Relaxed structures: In0.625Ga0.375As/In0.25Al0.75As0.5625Sb0.4375 on InP(001)

Each layer is strained to the substrate's lattice, and an alloy is one quasirandom cell.

A superlattice of the two layers (Al17As39Ga7In24Sb9), relaxed in r2SCAN:
96
Lattice="8.3226 0 0 0 8.3226 0 0 0 36.0767" pbc="T T T"
In 4.164 8.293 0.627
In 0 0.041 0.692
Ga 4.203 4.16 0.672
In 8.3 4.121 0.786
As 2.223 4.146 2.145
As 2.1 0.007 2.242
As 6.11 4.168 2.191
As 6.225 8.309 2.233
In 2.15 2.112 3.795
In 6.184 2.095 3.762
In 2.128 6.204 3.772
In 6.203 6.22 3.779
As 8.306 2.186 5.277
As 8.315 6.136 5.293
As 4.189 2.073 5.435
As 4.177 6.248 5.417
In 8.28 0.004 6.743
Ga 8.281 4.157 6.734
Ga 4.19 4.165 6.761
Ga 4.198 8.318 6.78
As 2.07 4.161 8.025
As 2.178 0 8.124
As 6.236 4.164 8.192
As 6.137 0 8.293
In 2.112 2.111 9.625
Ga 6.2 2.112 9.626
In 2.113 6.212 9.627
Ga 6.201 6.215 9.628
As 8.222 2.062 11.016
As 8.221 6.267 11.014
As 4.253 2.176 11.138
As 4.255 6.149 11.143
In 8.302 4.166 12.544
In 4.202 0.005 12.631
In 8.276 0.002 12.624
Ga 4.201 4.159 12.583
As 2.175 4.169 13.989
As 6.162 4.157 14.03
As 2.076 0.001 14.162
As 6.242 0.01 14.251
In 2.091 2.145 15.662
In 6.239 2.171 15.703
In 2.107 6.186 15.674
In 6.219 6.159 15.678
As 8.312 6.104 17.224
As 0.01 2.215 17.264
As 4.158 2.228 17.263
As 4.174 6.127 17.282
In 8.236 8.306 18.647
In 4.246 0.028 18.657
Al 8.317 4.179 18.739
Al 4.171 4.163 18.756
As 6.252 4.147 20.144
As 2.077 4.234 20.11
As 6.237 0.021 20.33
Sb 2.083 8.244 20.314
Al 6.249 2.129 21.631
Al 6.19 6.197 21.561
Al 2.164 6.07 21.728
In 2.047 2.222 21.799
As 4.235 6.103 23.049
As 4.309 2.192 23.119
As 8.147 2.108 23.212
Sb 8.277 6.221 23.188
In 4.248 8.298 24.537
Al 4.302 4.159 24.555
Al 8.191 0.118 24.664
Al 8.177 4.053 24.681
Sb 2.113 4.12 26.055
As 6.201 4.136 26.104
As 6.286 0.036 26.207
Sb 2.019 0.054 26.19
Al 6.256 6.206 27.447
Al 6.17 2.135 27.572
Al 2.057 6.203 27.65
Al 2.205 2.138 27.78
As 4.251 2.217 29.114
Sb 4.23 6.148 29.096
Sb 8.284 2.183 29.175
Sb 8.242 6.121 29.154
In 4.296 0.108 30.635
Al 4.22 4.075 30.728
In 8.169 8.303 30.823
Al 8.281 4.16 30.892
As 2.138 4.191 32.101
As 6.193 4.118 32.259
Sb 2.145 8.247 32.313
As 6.151 0.031 32.474
Al 2.252 6.049 33.698
Al 6.106 6.181 33.667
Al 6.204 2.13 33.786
In 2.09 2.208 33.83
Sb 0.014 6.192 35.065
As 8.199 2.124 35.21
As 4.185 6.094 35.209
As 4.26 2.195 35.295
